Relaxed surfaces of Co10GeB3 (Fm-3m)

Miller indices refer to the conventional cell with roughly a = 10.4 Å. A slab's termination, or an adsorbate's site, needn't be the most stable one. Unless it was free, the lattice is the bulk crystal's, which may come from another functional.

A (311) slab (24 B, 80 Co and 8 Ge atoms, net moment 109.6 μB), relaxed in r2SCAN with the first 46 atoms held:
112
Lattice="7.3065 0 0 -3.6533 12.1165 0 0 0 27.4859" pbc="T T F"
Ge 0 8.812 11.406
B 1.61 2.95 11.499
B 5.696 2.95 11.499
Co 3.653 3.316 11.671
Co 2.429 7.341 11.655
Co 4.877 7.341 11.655
Co -1.224 11.372 11.671
Co 1.224 11.372 11.671
Co 0 6.516 11.812
Co 0 2.296 12.558
Co 2.429 1.471 12.715
Co 4.877 1.471 12.715
Co 3.653 5.496 12.699
Co -2.429 9.556 12.699
Co 2.429 9.556 12.699
B -1.61 5.862 12.872
B 1.61 5.862 12.872
Ge 0 0 12.964
B 0 11.986 13.241
Co 1.75 3.878 13.304
Co 5.557 3.878 13.304
Co 0 9.96 13.436
Co -1.205 7.71 13.743
Co 1.205 7.71 13.743
Co 0 5.461 14.05
B 0 3.435 14.245
Co -1.75 11.543 14.182
Co 1.75 11.543 14.182
Ge 3.653 3.304 14.522
B -1.61 9.559 14.614
B 1.61 9.559 14.614
Co 1.224 1.834 14.771
Co 6.082 1.834 14.771
Co 2.429 5.865 14.787
Co 4.877 5.865 14.787
Co 3.653 9.925 14.787
Co 3.653 1.009 14.928
Co 0 8.905 15.674
Co 1.224 4.048 15.814
Co 6.082 4.048 15.814
Co -2.429 8.08 15.831
Co 2.429 8.08 15.831
Co 3.653 12.105 15.814
B 2.043 0.355 15.987
B 5.263 0.355 15.987
Ge 0 6.609 16.08
B 3.653 10.7 7.23
Co 3.653 8.768 7.385
Co 2.502 6.505 7.715
Co 4.804 6.505 7.715
Co -1.862 10.451 7.989
Co 1.862 10.451 7.989
Ge 3.653 4.405 8.071
B -1.965 8.441 8.311
B 1.965 8.441 8.311
Ge 0 2.3 8.396
Co 2.414 0.793 8.49
Co 4.893 0.793 8.49
Co -1.21 4.686 8.551
Co 1.21 4.686 8.551
Co 0 8.912 8.649
Co 3.653 12.054 8.62
Co 3.653 7.687 9.516
Co 0 11.126 9.536
Co 2.481 2.906 9.567
Co 4.826 2.906 9.567
Co -1.218 6.988 9.573
Co 1.218 6.988 9.573
B -2.062 11.391 9.767
B 2.062 11.391 9.767
B 0 5.413 10.075
Co -1.91 9.387 10.176
Co 1.91 9.387 10.176
Co 0 3.448 10.426
Co 1.203 1.129 10.604
Co 6.104 1.129 10.604
Co 3.653 10.99 10.921
Co 1.889 4.994 10.98
Co 5.418 4.994 10.98
B 3.653 8.967 11.131
B 3.653 6.487 16.404
Co -1.798 10.474 16.436
Co 1.798 10.474 16.436
Co 3.653 4.439 16.563
Co 2.443 2.17 16.898
Co 4.864 2.17 16.898
Co 0 12.043 17.092
Co 1.895 6.029 17.299
Co 5.412 6.029 17.299
B 0 10.013 17.347
B 2.054 4.036 17.728
B 5.253 4.036 17.728
Co 0 4.319 17.928
Ge 3.653 10.06 17.898
Co 1.153 0.361 17.955
Co 6.153 0.361 17.955
Co -1.279 8.484 18
Co 1.279 8.484 18
Co 3.653 7.692 18.052
Co 3.653 3.376 18.85
Co 0 6.569 18.839
Co 1.201 2.488 18.948
Co 6.106 2.488 18.948
Co -1.167 10.732 18.854
Co 1.167 10.732 18.854
B -2.072 6.95 19.106
B 2.072 6.95 19.106
Ge 3.653 1.017 19.15
Co 1.829 4.968 19.508
Co 5.478 4.968 19.508
B 3.653 4.741 20.197
Co 3.653 6.63 20.273

A (331) slab (30 B, 100 Co and 10 Ge atoms, net moment 132.9 μB), relaxed in r2SCAN with the first 51 atoms held:
140
Lattice="7.3065 0 0 3.6533 15.9242 0 0 0 26.6743" pbc="T T F"
B 7.307 14.546 11.088
Ge 3.653 14.248 11.158
B 1.61 6.336 11.369
B 5.696 6.336 11.369
Co 7.307 5.099 11.517
Co 7.307 1.115 11.739
Co 3.653 6.428 11.764
Co 4.858 11.734 11.751
Co 9.755 11.734 11.751
Co 3.653 2.444 11.985
B 2.043 1.208 12.133
B 5.263 1.208 12.133
Ge 3.653 9.219 12.344
B 7.307 8.921 12.414
Co 1.224 3.08 12.533
Co 6.082 3.08 12.533
Co 6.082 13.699 12.545
Co 8.531 13.699 12.545
Co 3.653 0.035 12.553
Co 5.557 7.909 12.653
Co 9.056 7.909 12.653
Co 1.75 5.501 13.22
Co 5.557 5.501 13.22
Co 6.082 10.329 13.34
Co 8.531 10.329 13.34
Co 3.653 13.374 13.32
Co 4.877 15.634 13.327
Co 9.736 15.634 13.327
Ge 3.653 4.191 13.529
B 7.307 4.489 13.459
B 5.263 12.202 13.74
B 9.35 12.202 13.74
Co 3.653 10.966 13.888
Co 2.448 1.676 14.122
Co 4.858 1.676 14.122
Co 3.653 6.981 14.109
Co 7.307 12.295 14.134
Co 7.307 8.31 14.356
B 5.696 7.074 14.504
B 8.917 7.074 14.504
Ge 7.307 15.086 14.714
B 3.653 14.788 14.785
Co 1.224 3.642 14.916
Co 6.082 3.642 14.916
Co 7.307 5.902 14.923
Co 2.429 8.947 14.903
Co 4.877 8.947 14.903
Co 5.403 13.776 15.023
Co 9.21 13.776 15.023
Co 5.403 11.368 15.591
Co 9.21 11.368 15.591
Co 2.472 0.091 7.152
Co 4.834 0.091 7.152
Ge 7.307 13.335 7.743
B 3.653 13.195 7.753
Co 1.197 2.018 7.899
Co 6.109 2.018 7.899
Co 5.291 12.095 7.912
Co 9.322 12.095 7.912
Ge 7.307 4.116 8.174
Co 3.653 1.754 8.507
Co 5.303 9.661 8.49
Co 9.31 9.661 8.49
Co 4.904 14.515 8.525
Co 9.709 14.515 8.525
Co 2.409 3.939 8.632
Co 4.898 3.939 8.632
B 3.653 8.63 8.819
Ge 7.307 8.411 8.882
B 2.006 0.492 9.025
B 5.3 0.492 9.025
Co 7.307 15.21 9.154
Co 7.307 11.129 9.258
Co 7.307 0.517 9.39
Co 6.121 5.873 9.383
Co 8.492 5.873 9.383
Co 3.653 12.494 9.648
B 5.274 11.253 9.74
B 9.339 11.253 9.74
B 3.653 3.128 10.056
Co 2.414 7.77 10.109
Co 4.893 7.77 10.109
Co 6.106 13.126 10.127
Co 8.507 13.126 10.127
Co 3.653 10.093 10.206
Co 1.801 2.138 10.283
Co 5.505 2.138 10.283
Co 5.558 15.581 10.841
Co 9.055 15.581 10.841
Co 6.101 9.762 10.92
Co 8.512 9.762 10.92
Co 2.419 4.489 10.974
Co 4.887 4.489 10.974
Co 7.307 7.493 11.004
Co 1.243 0.248 15.718
Co 6.063 0.248 15.718
Co 3.653 3.32 15.697
Co 2.425 5.581 15.7
Co 4.882 5.581 15.7
B 3.653 10.308 15.828
Ge 7.307 10.034 15.854
B 2.04 2.126 16.122
B 5.267 2.126 16.122
Co 3.653 0.892 16.265
Co 7.307 2.264 16.501
Co 6.12 7.55 16.485
Co 8.493 7.55 16.485
Co 7.307 12.939 16.522
Co 3.653 14.107 16.726
B 5.238 12.969 16.936
B 9.375 12.969 16.936
Ge 7.307 5.06 17.053
B 3.653 4.796 17.155
Co 2.4 9.509 17.328
Co 4.906 9.509 17.328
Co 3.653 11.695 17.348
Co 6.056 14.847 17.322
Co 8.557 14.847 17.322
Co 1.905 3.737 17.389
Co 5.401 3.737 17.389
Co 6.125 11.399 17.942
Co 8.488 11.399 17.942
Ge 7.307 0.105 17.998
Co 1.953 1.336 17.977
Co 5.354 1.336 17.977
Co 2.402 6.174 18.125
Co 4.904 6.174 18.125
Co 7.307 9.206 18.071
B 3.653 0.321 18.226
B 5.742 8.017 18.462
B 8.871 8.017 18.462
Co 3.653 8.062 18.636
Co 7.307 6.781 18.659
Co 7.307 2.659 18.818
Co 3.653 4.186 19.122
B 1.996 2.881 19.235
B 5.311 2.881 19.235
Co 1.174 4.727 19.503
Co 6.133 4.727 19.503
Co 3.653 1.831 19.61

A (111) slab (12 B, 40 Co and 4 Ge atoms, net moment 53.3 μB), relaxed in r2SCAN:
56
Lattice="7.3065 0 0 -3.6533 6.3276 0 0 0 24.5229" pbc="T T F"
Co 1.838 1.061 7.031
Co 5.468 1.061 7.031
Co 3.653 4.205 7.031
Co 0 2.815 7.329
Co -1.215 4.92 7.329
Co 1.215 4.92 7.329
B 3.653 0.274 7.526
B 2.064 3.027 7.526
B 5.243 3.027 7.526
Ge 0 0 7.941
Co 3.653 2.109 8.227
Co 2.434 0.03 9.258
Co 4.873 0.03 9.258
Co 1.243 2.093 9.258
Co 6.064 2.093 9.258
Co 2.462 4.205 9.258
Co 4.844 4.205 9.258
Co 0 0 10.213
Ge 3.653 2.109 10.617
B 0 1.857 10.934
B -2.045 5.399 10.934
B 2.045 5.399 10.934
Co -1.206 3.522 11.291
Co 1.206 3.522 11.291
Co 0 5.611 11.291
Co 1.78 1.028 11.547
Co 5.526 1.028 11.547
Co 3.653 4.272 11.547
Co 0 2.055 12.976
Co -1.873 5.3 12.976
Co 1.873 5.3 12.976
Co 3.653 0.717 13.232
Co 2.447 2.806 13.232
Co 4.859 2.806 13.232
B 1.608 0.929 13.589
B 5.698 0.929 13.589
B 3.653 4.47 13.589
Ge 0 4.218 13.906
Co 0 0 14.31
Co -1.191 2.123 15.265
Co 1.191 2.123 15.265
Co -2.411 4.235 15.265
Co 2.411 4.235 15.265
Co -1.22 6.298 15.265
Co 1.22 6.298 15.265
Co 0 4.218 16.296
Ge 0 0 16.582
B -1.589 3.301 16.997
B 1.589 3.301 16.997
B 0 6.054 16.997
Co 2.438 1.407 17.194
Co 4.869 1.407 17.194
Co 3.653 3.513 17.194
Co 0 2.122 17.492
Co -1.815 5.266 17.492
Co 1.815 5.266 17.492

A (210) slab (30 B, 100 Co and 10 Ge atoms, net moment 133.6 μB), relaxed in r2SCAN:
140
Lattice="10.333 0 0 -5.1665 11.5526 0 0 0 25.5969" pbc="T T F"
B 2.779 2.239 7.166
B 0.016 7.77 7.476
Co 3.863 0.67 7.601
Co 6.433 0.83 7.585
Co -1.23 6.306 7.715
Co 1.292 6.322 7.71
Co 10.256 0.051 7.829
Co 1.744 3.812 7.776
Co 3.399 7.852 7.802
Co 8.583 3.815 7.889
Co -3.414 7.767 7.864
Ge -2.791 10.358 8.13
Ge 2.751 10.402 8.069
B 5.201 4.549 8.179
B 0.029 4.849 8.255
Co 4 2.978 8.432
Co 1.674 1.456 8.531
Co 3.373 5.318 8.526
Co 6.95 5.417 8.508
Co 5.136 9.323 8.48
Co 8.544 1.523 8.567
Co 6.457 2.986 8.564
Co -1.237 8.621 8.706
Co 1.255 8.617 8.709
B 5.146 1.397 8.99
Co 5.111 6.866 9.078
Co 0.046 10.743 9.107
Co 0.007 3.067 9.303
B 2.331 6.945 9.32
B -2.233 6.962 9.34
B -0.022 1.016 9.635
Co 1.269 5.232 9.887
Co -1.225 5.254 9.887
Co -3.961 11.014 10.026
Co 3.914 11.013 10.017
Co 3.483 0.762 10.074
Co 6.831 0.783 10.077
Co -3.418 8.513 10.108
Co 3.41 8.517 10.129
Co 5.168 4.593 10.163
B -0.001 8.956 10.314
Ge 2.704 3.449 10.424
Ge 7.717 3.471 10.51
B 5.157 9.521 10.624
Co 5.152 2.345 10.827
Co -1.709 10.029 10.815
Co 1.694 10.03 10.828
Co 3.425 6.153 10.902
Co 6.913 6.155 10.88
Co -1.227 7.499 10.979
Co 1.241 7.491 10.961
Co 1.276 1.694 11.062
Co 9.077 1.673 11.089
B 0.011 5.933 11.349
B 8.029 0.002 11.629
Co 0.018 3.843 11.608
B -2.883 11.549 11.626
Co 5.171 7.708 11.664
B 5.169 5.646 11.931
Co -3.925 9.895 12.194
Co 3.911 9.896 12.199
Co 3.923 4.061 12.312
Co 6.404 4.064 12.315
Co 3.441 1.544 12.414
Co 6.883 1.545 12.419
Co -1.702 5.392 12.41
Co 1.71 5.397 12.423
Co 0.002 9.22 12.415
B 0.002 2.026 12.661
Ge -2.588 8.093 12.804
Ge 2.588 8.08 12.793
B 5.164 2.595 12.936
Co 1.725 3.077 13.183
Co 8.617 3.076 13.178
Co -0.002 6.954 13.182
Co -1.71 10.777 13.174
Co 1.702 10.781 13.187
Co 1.244 0.561 13.285
Co 9.095 0.557 13.282
Co 3.925 6.279 13.403
Co 6.422 6.278 13.398
B 5.164 10.527 13.666
Co 5.162 8.466 13.933
Co 5.149 0.778 13.989
B 2.883 4.625 13.971
B 7.471 4.619 13.968
B -0.011 10.241 14.248
Co 3.891 2.927 14.534
Co 6.422 2.948 14.508
Co -1.241 8.682 14.636
Co 1.227 8.674 14.618
Co -3.425 10.021 14.695
Co 3.42 10.019 14.717
Co 0.015 2.276 14.77
Co -1.694 6.144 14.769
Co 1.709 6.144 14.782
B 5.176 6.653 14.973
Ge 7.782 1.15 15.087
Ge 2.463 1.172 15.173
B 0.001 7.218 15.283
Co -0.002 0.028 15.433
Co -1.664 3.838 15.52
Co 1.684 3.859 15.523
Co -3.41 7.656 15.468
Co 3.418 7.661 15.489
Co 3.961 5.159 15.571
Co 6.419 5.16 15.58
Co -1.269 10.942 15.709
Co 1.225 10.92 15.71
B 5.188 3.605 15.962
Co 5.159 1.554 16.293
B -2.331 9.228 16.276
B 2.233 9.212 16.257
Co -0.046 5.431 16.49
Co 5.222 9.308 16.519
B 0.02 3.224 16.607
Co -1.255 7.557 16.888
Co 1.237 7.552 16.891
Co 9.043 1.635 17.033
Co 6.955 3.098 17.03
Co 3.493 3.165 17.066
Co 5.197 6.851 17.117
Co 3.383 10.757 17.089
Co -3.373 10.856 17.071
Co 1.167 1.643 17.165
B -0.029 11.325 17.342
B 10.299 0.072 17.418
Ge 2.791 5.815 17.467
Ge 7.582 5.772 17.528
Co 6.916 0.806 17.708
Co 3.414 8.407 17.733
Co 3.422 0.809 17.821
Co 5.244 4.57 17.768
Co -3.399 8.321 17.795
Co -1.292 9.851 17.887
Co 1.23 9.868 17.882
Co -1.267 3.791 18.012
Co 1.303 3.951 17.996
B -0.016 8.404 18.121
B 2.387 2.382 18.431

A (331) slab (30 B, 100 Co and 10 Ge atoms, net moment 131 μB), relaxed in r2SCAN:
140
Lattice="7.3065 0 0 3.6533 15.9242 0 0 0 25.8977" pbc="T T F"
Co 9.567 11.869 7.141
Co 7.319 1.288 7.298
Co 3.661 2.415 7.334
B 2.074 1.195 7.438
B 5.246 1.195 7.451
B 7.306 8.95 7.761
Ge 3.651 9.12 7.836
Co 6.111 13.764 7.842
Co 3.653 0.017 7.857
Co 1.329 3.116 7.89
Co 5.991 3.113 7.896
Co 5.66 7.843 7.921
Co 8.952 7.85 7.918
Co 8.454 13.798 7.978
Co 1.699 5.533 8.422
Co 5.602 5.526 8.421
Co 6.043 10.282 8.542
Co 8.566 10.286 8.537
Co 3.65 13.442 8.465
Co 4.909 15.637 8.567
Co 9.746 15.653 8.564
B 7.308 4.487 8.698
Ge 3.647 4.274 8.857
B 5.252 12.192 8.942
Co 3.657 11.049 9.139
B 9.34 12.213 9.056
Co 3.651 6.927 9.193
Co 7.289 12.185 9.319
Co 2.458 1.677 9.426
Co 4.847 1.663 9.428
Co 7.294 8.324 9.638
B 1.636 7.088 9.79
B 5.658 7.085 9.794
B 3.659 14.802 10.05
Co 7.302 5.927 10.106
Co 2.428 8.952 10.147
Co 4.877 8.966 10.141
Ge 7.292 15.054 10.072
Co 1.206 3.67 10.203
Co 6.098 3.668 10.204
Co 5.359 13.736 10.259
Co 9.24 13.77 10.307
Co 5.429 11.337 10.818
Co 9.183 11.339 10.85
Co 2.421 5.579 10.946
Co 4.878 5.577 10.949
Co 1.229 0.268 10.964
Co 6.092 0.277 10.98
Co 3.651 3.319 10.991
B 3.653 10.337 11.073
Ge 7.306 10.014 11.253
B 2.049 2.154 11.4
B 5.255 2.16 11.4
Co 3.656 0.92 11.549
Co 7.303 12.826 11.69
Co 7.306 2.224 11.768
Co 6.11 7.551 11.77
Co 8.483 7.552 11.762
Co 3.661 14.189 11.994
B 5.284 12.934 12.138
B 9.335 12.938 12.157
Ge 7.303 5.095 12.292
B 3.653 4.767 12.411
Co 3.659 11.788 12.495
Co 6.08 14.813 12.525
Co 8.541 14.816 12.54
Co 2.425 9.517 12.561
Co 4.879 9.522 12.567
Co 1.877 3.74 12.659
Co 5.426 3.74 12.66
Co 1.88 1.289 13.237
Co 5.43 1.289 13.239
Co 6.08 11.431 13.331
Co 8.534 11.435 13.337
Co 2.419 6.137 13.358
Co 4.88 6.14 13.373
Co 7.301 9.165 13.402
B 3.654 0.262 13.487
Ge 3.657 15.858 13.606
B 8.931 8.015 13.74
B 5.675 8.018 13.76
Co 7.299 6.764 13.904
Co 7.307 2.805 14.129
Co 4.85 13.402 14.127
Co 9.783 13.401 14.136
Co 3.657 8.127 14.208
Co 3.65 4.109 14.349
B 2.051 2.869 14.497
B 5.258 2.875 14.498
Ge 3.653 10.939 14.645
B 7.307 10.616 14.824
Co 3.655 1.71 14.907
Co 1.215 4.751 14.917
Co 6.077 4.761 14.934
Co 6.082 15.376 14.949
Co 9.083 9.613 15.048
Co 8.538 15.374 14.951
Co 5.53 9.616 15.079
Co 1.72 7.183 15.591
Co 5.601 7.217 15.638
Co 1.208 1.361 15.694
Co 6.1 1.359 15.695
Ge 3.668 5.899 15.825
B 7.3 6.151 15.848
Co 6.082 11.987 15.757
Co 8.531 12.001 15.75
Co 3.657 15.026 15.792
B 5.302 13.868 16.103
B 9.324 13.865 16.108
Co 3.666 12.629 16.26
Co 2.46 3.366 16.469
Co 4.848 3.352 16.471
Co 3.67 8.768 16.579
Co 7.309 14.025 16.704
B 8.926 8.74 16.841
Co 7.303 9.903 16.759
Ge 3.659 0.755 17.041
B 5.708 8.761 16.956
B 7.305 0.541 17.2
Co 6.051 5.316 17.331
Co 8.52 5.299 17.333
Co 7.31 7.511 17.433
Co 4.917 10.671 17.356
Co 9.7 10.667 17.36
Co 5.358 15.427 17.476
Co 9.261 15.42 17.476
Co 2.506 7.155 17.92
Co 1.316 1.916 18.002
Co 5.978 1.912 18.008
Co 3.653 5.011 18.041
Co 5.3 13.11 17.977
Co 9.315 13.103 17.979
Co 4.849 7.189 18.055
Ge 7.309 11.833 18.062
B 3.653 12.002 18.137
B 2.061 3.834 18.446
B 5.232 3.834 18.46
Co 3.646 2.614 18.564
Co 7.294 3.741 18.6
Co 8.699 9.083 18.756

A (211) slab (30 B, 100 Co and 10 Ge atoms, net moment 130 μB), relaxed in r2SCAN with the first 55 atoms held:
140
Lattice="7.3065 0 0 0 17.8972 0 0 0 24.8694" pbc="T T F"
Co 3.653 3.697 10.433
Co 2.429 0 10.511
Co 4.877 0 10.511
Ge 0 1.491 10.522
Co 2.448 5.966 10.522
Co 4.858 5.966 10.522
Ge 0 10.44 10.522
Co 2.429 11.931 10.533
Co 4.877 11.931 10.533
Co 0 12.771 10.522
Co 0 17.057 10.522
Co 3.653 8.234 10.611
B 3.653 10.263 10.772
Co 1.224 3.967 11.228
Co 6.082 3.967 11.228
Co 3.653 15.898 11.217
Co 1.75 14.2 11.532
Co 5.557 14.2 11.532
B 1.61 16.229 11.451
B 5.696 16.229 11.451
Co 1.904 9.663 11.621
Co 5.403 9.663 11.621
B 2.043 7.634 11.701
B 5.263 7.634 11.701
Co 2.429 1.999 11.924
Co 4.877 1.999 11.924
Co 0 7.965 11.935
B 0 13.6 12.381
Co 0 15.629 12.542
Co 1.205 0 12.631
Co 6.102 0 12.631
Ge 3.653 4.474 12.631
Co 1.224 5.966 12.642
Co 6.082 5.966 12.642
Co 3.653 6.806 12.631
Co 3.653 11.091 12.631
Co 1.224 11.931 12.62
Co 6.082 11.931 12.62
Ge 3.653 13.423 12.631
Co 0 2.269 12.72
B 0 4.298 12.881
Co 0 9.932 13.327
Co 2.429 15.898 13.338
Co 4.877 15.898 13.338
Co 1.904 8.234 13.641
Co 5.403 8.234 13.641
B 2.043 10.263 13.56
B 5.263 10.263 13.56
Co 1.75 3.697 13.73
Co 5.557 3.697 13.73
B 1.61 1.668 13.81
B 5.696 1.668 13.81
Co 3.653 1.999 14.044
Co 1.224 13.931 14.033
Co 6.082 13.931 14.033
Co 1.227 15.782 7.159
Co 6.079 15.782 7.159
Co 2.432 3.513 7.524
Co 4.874 3.513 7.524
B 1.933 1.575 7.557
B 5.374 1.575 7.557
Co 0 1.999 7.778
Co 2.458 13.879 7.802
Co 4.849 13.879 7.802
Co 3.653 1.011 8.27
B 0 7.517 8.332
Co 0 9.598 8.315
Co 1.262 5.962 8.396
Co 6.045 5.962 8.396
Ge 3.653 7.667 8.381
Co 0 14.085 8.382
Ge 3.653 16.528 8.408
Co 1.251 17.841 8.386
Co 6.056 17.841 8.386
Co 3.653 5.31 8.459
Co 1.179 11.843 8.481
Co 6.127 11.843 8.481
B 0 16.222 8.69
Co 0 3.999 9.019
Co 2.43 9.926 9.088
Co 4.876 9.926 9.088
B 2.02 4.315 9.344
B 5.286 4.315 9.344
Co 1.889 2.26 9.456
Co 5.417 2.26 9.456
Co 1.762 15.601 9.51
Co 5.545 15.601 9.51
B 1.621 13.571 9.622
B 5.685 13.571 9.622
Co 1.254 8.011 9.758
Co 6.053 8.011 9.758
Co 3.653 13.921 9.879
B 3.653 1.645 10.246
B 3.653 7.636 14.497
Co 3.653 9.655 14.598
Co 0 5.143 14.735
Co 2.459 5.944 14.738
Co 4.848 5.944 14.738
Ge 0 7.502 14.675
Co 2.435 11.923 14.738
Co 4.871 11.923 14.738
Ge 0 16.467 14.667
Co 0 0.879 14.767
Co 2.402 17.892 14.79
Co 4.905 17.892 14.79
Co 3.653 14.203 14.893
B 3.653 16.251 14.991
Co 3.653 3.931 15.453
Co 1.252 9.9 15.494
Co 6.055 9.9 15.494
B 1.645 4.301 15.72
B 5.661 4.301 15.72
Co 1.719 2.326 15.759
Co 5.587 2.326 15.759
Co 1.851 15.653 15.787
Co 5.455 15.653 15.787
B 2.009 13.575 15.923
B 5.298 13.575 15.923
Co 2.451 8.013 16.171
Co 4.856 8.013 16.171
Co 0 13.893 16.249
Ge 3.653 1.307 16.601
B 0 1.758 16.603
Co 1.145 6.106 16.686
Co 6.162 6.106 16.686
Co 0 3.835 16.801
Ge 3.653 10.24 16.845
Co 3.653 12.59 16.812
Co 1.254 0.124 16.867
Co 6.053 0.124 16.867
Co 0 8.304 16.921
B 0 10.367 16.939
Co 1.258 11.927 16.871
Co 6.048 11.927 16.871
Co 3.653 16.854 16.95
Co 0 15.931 17.461
Co 2.437 14.424 17.71
Co 4.869 14.424 17.71
B 1.923 16.364 17.686
B 5.384 16.364 17.686

A (211) slab (30 B, 100 Co and 10 Ge atoms, net moment 129.9 μB), relaxed in r2SCAN:
140
Lattice="7.3065 0 0 0 17.8972 0 0 0 24.4771" pbc="T T F"
B 1.729 13.481 7.175
B 5.577 13.481 7.175
Co 1.201 15.41 7.19
Co 6.106 15.41 7.19
Co 3.653 13.905 7.398
Co 1.251 7.731 7.454
Co 6.056 7.731 7.454
B 3.653 1.561 7.924
Co 3.653 3.631 7.924
Co 0 13.017 7.914
Co 2.398 0.005 7.968
Co 4.908 0.005 7.968
Ge 0 1.759 8.003
Co 2.397 11.821 7.982
Co 4.91 11.821 7.982
Co 0 17.312 8.041
Co 3.653 8.1 8.078
Co 2.5 5.82 8.151
Co 4.806 5.82 8.151
B 3.653 10.192 8.243
Ge 0 10.674 8.215
Co 3.653 15.943 8.581
Co 1.212 3.944 8.695
Co 6.095 3.944 8.695
B 1.665 16.266 8.938
B 5.642 16.266 8.938
Co 1.908 9.594 9.035
Co 5.399 9.594 9.035
Co 1.844 14.157 9.092
Co 5.463 14.157 9.092
B 2.071 7.595 9.264
B 5.236 7.595 9.264
Co 2.399 2.047 9.352
Co 4.907 2.047 9.352
Co 0 7.952 9.423
Co 0 15.601 9.847
B 0 13.57 9.889
Co 1.218 0.021 10.102
Co 6.089 0.021 10.102
Co 1.214 5.944 10.144
Co 6.093 5.944 10.144
Co 3.653 11.019 10.071
Co 1.256 11.933 10.068
Co 6.051 11.933 10.068
Ge 3.653 4.403 10.184
Co 3.653 6.751 10.181
Co 0 2.281 10.264
Ge 3.653 13.329 10.283
B 0 4.285 10.392
Co 0 9.909 10.771
Co 2.444 15.901 10.816
Co 4.863 15.901 10.816
B 2.022 10.258 11.033
B 5.285 10.258 11.033
Co 1.735 3.705 11.247
Co 5.571 3.705 11.247
Co 1.89 8.218 11.151
Co 5.417 8.218 11.151
B 1.615 1.678 11.288
B 5.692 1.678 11.288
Co 3.653 2 11.508
Co 1.225 13.956 11.536
Co 6.082 13.956 11.536
B 3.653 7.64 12.008
Co 3.653 9.646 12.085
Ge 0 16.317 12.107
Co 0 0.777 12.22
Co 2.459 11.931 12.239
Co 4.848 11.931 12.239
Co 2.421 17.892 12.221
Co 4.886 17.892 12.221
Co 0 5.189 12.257
Co 2.421 5.971 12.256
Co 4.886 5.971 12.256
Ge 0 7.546 12.37
Co 3.653 14.217 12.392
B 3.653 16.223 12.469
Co 1.225 9.907 12.941
Co 6.082 9.907 12.941
Co 3.653 3.966 12.969
Co 1.735 2.26 13.231
Co 5.571 2.26 13.231
B 1.615 4.288 13.189
B 5.692 4.288 13.189
Co 1.89 15.645 13.326
Co 5.417 15.645 13.326
B 2.022 13.605 13.445
B 5.285 13.605 13.445
Co 2.444 7.962 13.661
Co 4.863 7.962 13.661
Co 0 13.953 13.706
B 0 1.68 14.085
Co 0 3.685 14.213
Ge 3.653 10.534 14.194
Co 1.214 0.021 14.333
Co 6.093 0.021 14.333
Ge 3.653 1.563 14.293
Co 3.653 17.112 14.296
Co 1.218 5.945 14.376
Co 6.089 5.945 14.376
Co 1.256 11.93 14.409
Co 6.051 11.93 14.409
Co 3.653 12.844 14.406
Co 0 8.262 14.63
B 0 10.293 14.588
Co 2.399 3.919 15.125
Co 4.907 3.919 15.125
Co 0 15.911 15.054
B 2.071 16.268 15.214
B 5.236 16.268 15.214
Co 1.844 9.706 15.385
Co 5.463 9.706 15.385
Co 1.908 14.269 15.442
Co 5.399 14.269 15.442
B 1.665 7.597 15.539
B 5.642 7.597 15.539
Co 1.212 2.022 15.782
Co 6.095 2.022 15.782
Co 3.653 7.92 15.896
B 3.653 13.671 16.235
Co 2.5 0.146 16.326
Co 4.806 0.146 16.326
Ge 0 13.189 16.262
Co 0 6.55 16.436
Co 3.653 15.763 16.399
Ge 0 4.206 16.475
Co 2.398 5.961 16.509
Co 4.908 5.961 16.509
Co 2.397 12.042 16.495
Co 4.91 12.042 16.495
Co 3.653 2.335 16.553
B 3.653 4.405 16.554
Co 0 10.846 16.563
Co 1.251 16.132 17.023
Co 6.056 16.132 17.023
Co 3.653 9.957 17.079
Co 1.201 8.453 17.287
Co 6.106 8.453 17.287
B 1.729 10.382 17.303
B 5.577 10.382 17.303

A (111) slab with C added as an adsorbate (12 B, 1 C, 40 Co and 4 Ge atoms, net moment 52.5 μB), relaxed in r2SCAN with the first 28 atoms held:
57
Lattice="7.3065 0 0 -3.6533 6.3276 0 0 0 25.1115" pbc="T T F"
Co 0 0 5.849
B 1.669 0.964 6.593
B 5.637 0.964 6.593
B 3.653 4.4 6.593
Ge 0 4.218 6.705
Co 3.653 0.656 6.897
Co 2.395 2.836 6.897
Co 4.911 2.836 6.897
Co 0 1.948 7.169
Co -1.967 5.354 7.169
Co 1.967 5.354 7.169
Co 1.761 1.017 8.617
Co 5.546 1.017 8.617
Co 3.653 4.295 8.617
Co -1.249 3.497 8.868
Co 1.249 3.497 8.868
Co 0 5.661 8.868
B 0 1.859 9.218
B -2.043 5.398 9.218
B 2.043 5.398 9.218
Ge 3.653 2.109 9.394
Co 0 0 10.046
Co 2.429 0.011 10.886
Co 4.877 0.011 10.886
Co 1.224 2.098 10.886
Co 6.082 2.098 10.886
Co 2.448 4.218 10.886
Co 4.858 4.218 10.886
Co 3.653 2.093 11.72
Ge 0 0.036 12.385
B 2.032 3.042 12.536
B 5.275 3.042 12.536
B 3.653 0.267 12.633
Co 0 2.765 12.912
Co -1.186 4.922 12.867
Co 1.186 4.922 12.867
Co 3.653 4.117 13.126
Co 1.931 1.131 13.207
Co 5.376 1.131 13.207
Co -1.78 3.238 14.606
Co 1.78 3.238 14.606
Co -2.42 5.602 14.749
Co 2.42 5.602 14.749
Co 3.653 0.071 14.779
Co 0 1.342 14.984
B 3.653 3.967 15.139
B 2.094 1.274 15.182
B 5.213 1.274 15.182
Co 3.653 2.187 16.159
Ge 0 4.838 16.721
Co 1.706 0.314 16.836
Co 5.6 0.314 16.836
Co -1.148 2.564 16.808
Co 1.148 2.564 16.808
Co -2.49 4.396 16.773
Co 2.49 4.396 16.773
C 0 0.966 17.213
